Relaxed structures from a DFT study of interstitial O in In2O3 (Ia-3)

They can include metastable forms, forms that only their symmetry keeps from distorting, and reference structures, such as a clean host or a free molecule. Many lattices were held, and may come from another functional. Learned potentials proposed many of the starting structures, and made any amorphous part.

A supercell with the defect (64 In and 97 O atoms, charge -2), relaxed in r2SCAN:
161
Lattice="0 -10.157 -10.157 0 -10.157 10.157 -10.157 0 10.157" pbc="T T T"
In -2.199 -10.149 -7.615
O -0.968 -11.572 -6.409
O -1.426 -8.808 -6.052
In -2.546 -12.348 -5.08
In -0.015 -10.142 -5.064
In -0.015 -5.078 -5.054
O -1.432 -13.895 -4.113
O -3.642 -8.786 -4.115
O -4.117 -11.595 -3.751
O -1.349 -11.131 -3.652
O -0.963 -6.515 -3.707
In -0.007 -12.694 -2.879
In -2.193 -15.243 -2.538
In -2.909 -10.185 -2.533
In -2.278 -5.203 -2.438
In -0.004 -17.777 -2.195
In -5.074 -12.711 -2.193
O -3.738 -14.297 -1.438
O -6.457 -11.181 -1.43
O -1.372 -9.193 -1.437
O -4.254 -9.001 -1.4
O -3.64 -6.518 -1.44
O -0.97 -13.812 -1.344
O -0.967 -3.686 -1.324
O -1.441 -16.578 -0.967
O -3.66 -11.583 -0.959
O -1.155 -6.479 -0.824
In -4.917 -5.24 -0.162
In -2.641 -7.879 -0.125
In -0.006 -15.239 0
In -2.532 -13.062 0.001
In -7.634 -12.367 -0.016
In -5.104 -10.218 0.027
In -0.025 -10.141 0
In -2.541 -2.857 -0.007
O -3.641 -16.577 0.938
O -1.42 -11.513 0.969
O -6.531 -8.841 1.003
O -1.428 -1.325 0.978
O -3.595 -6.443 1.173
O -0.965 -18.883 1.341
O -4.112 -13.816 1.324
O -6.076 -11.613 1.346
O -0.977 -8.736 1.34
O -4.098 -3.677 1.307
O -1.335 -14.274 1.424
O -8.827 -11.13 1.427
O -3.754 -9.19 1.392
O -6.386 -6.059 1.401
O -1.315 -4.077 1.451
In -5.072 -7.616 2.221
In 0.001 -2.533 2.21
In -2.885 -15.239 2.524
In -7.289 -10.158 2.546
In -2.2 -10.129 2.509
In -2.864 -5.056 2.563
In -5.069 -2.555 2.849
In -5.063 -12.68 2.868
In -10.156 -7.611 2.887
In -0.001 -7.625 2.871
O -1.328 -16.196 3.641
O -6.424 -14.238 3.623
O -3.734 -11.099 3.643
O -3.741 -0.963 3.65
O -4.121 -16.653 3.652
O -9.184 -13.808 3.748
O -0.97 -11.572 3.73
O -8.826 -9.188 3.663
O -1.324 -6.042 3.666
O -6.412 -4.11 3.654
O -6.055 -8.729 3.754
O -4.124 -6.515 3.813
O -3.648 -13.857 4.054
O -6.506 -11.487 4.105
O -1.423 -8.811 4.116
O -8.728 -6.415 4.114
O -3.654 -3.729 4.11
In -5.106 -15.21 5.017
In -5.079 -20.289 5.094
In -2.546 -17.405 5.051
In -10.152 -15.241 5.085
In -7.624 -13.025 5.077
In -2.532 -12.364 5.079
In -5.073 -10.15 5.073
In 0 -10.157 5.078
In -7.62 -7.957 5.086
In -2.537 -7.273 5.082
In -5.075 -5.079 5.084
In -7.621 -2.88 5.071
O -6.471 -16.56 6.046
O -8.742 -11.488 6.047
O -6.502 -6.423 6.05
O -1.421 -13.896 6.056
O -3.651 -8.815 6.052
O -3.678 -16.06 6.234
O -6.08 -13.784 6.394
O -4.115 -11.57 6.402
O -9.184 -8.731 6.427
O -0.973 -6.506 6.421
O -6.04 -3.654 6.413
O -6.418 -19.338 6.498
O -8.832 -14.259 6.506
O -1.345 -11.119 6.502
O -6.419 -9.192 6.509
O -3.736 -6.046 6.52
O -8.801 -4.111 6.497
In -0.028 -12.726 7.279
In -5.071 -7.616 7.271
In -4.955 -17.673 7.356
In -7.3 -15.242 7.62
In -7.966 -10.158 7.624
In -2.883 -10.153 7.615
In -7.252 -5.078 7.611
In -5.101 -12.672 7.942
In -10.129 -7.611 7.987
O -8.892 -16.189 8.721
O -3.714 -14.062 8.674
O -6.428 -11.124 8.733
O -1.342 -9.183 8.729
O -8.731 -6.035 8.739
O -6.252 -16.719 8.793
O -9.193 -11.585 8.819
O -4.111 -8.716 8.814
O -6.017 -6.516 8.816
O -9.215 -1.436 8.812
O -8.744 -18.99 9.192
O -6.48 -13.928 9.176
O -3.642 -11.422 9.201
O -8.719 -8.829 9.195
O -6.498 -3.754 9.19
In -7.602 -12.386 10.148
In -2.541 -7.964 10.149
In -5.068 -5.089 10.146
In -7.642 -17.45 10.179
In -5.078 -10.151 10.153
In -0.007 -10.162 10.151
In -7.602 -7.272 10.153
In -10.096 -5.052 10.182
O -8.733 -13.902 11.126
O -6.503 -8.823 11.119
O -8.702 -3.732 11.155
O -9.19 -16.66 11.506
O -6.047 -11.582 11.49
O -9.133 -6.509 11.535
O -8.808 -11.132 11.57
O -3.734 -9.187 11.579
O -6.403 -6.045 11.576
In -5.079 -7.625 12.33
In -10.15 -12.692 12.355
In -7.927 -15.245 12.68
In -7.277 -10.164 12.7
In -7.947 -5.094 12.712
O -8.808 -9.186 13.82
O -9.182 -13.821 13.886
O -6.046 -8.737 13.88
O -6.492 -11.506 14.259
O -8.72 -6.422 14.292
In -7.588 -7.957 15.263
O -8.742 -11.506 16.206
O -9.195 -8.733 16.58
In -7.95 -10.156 17.767
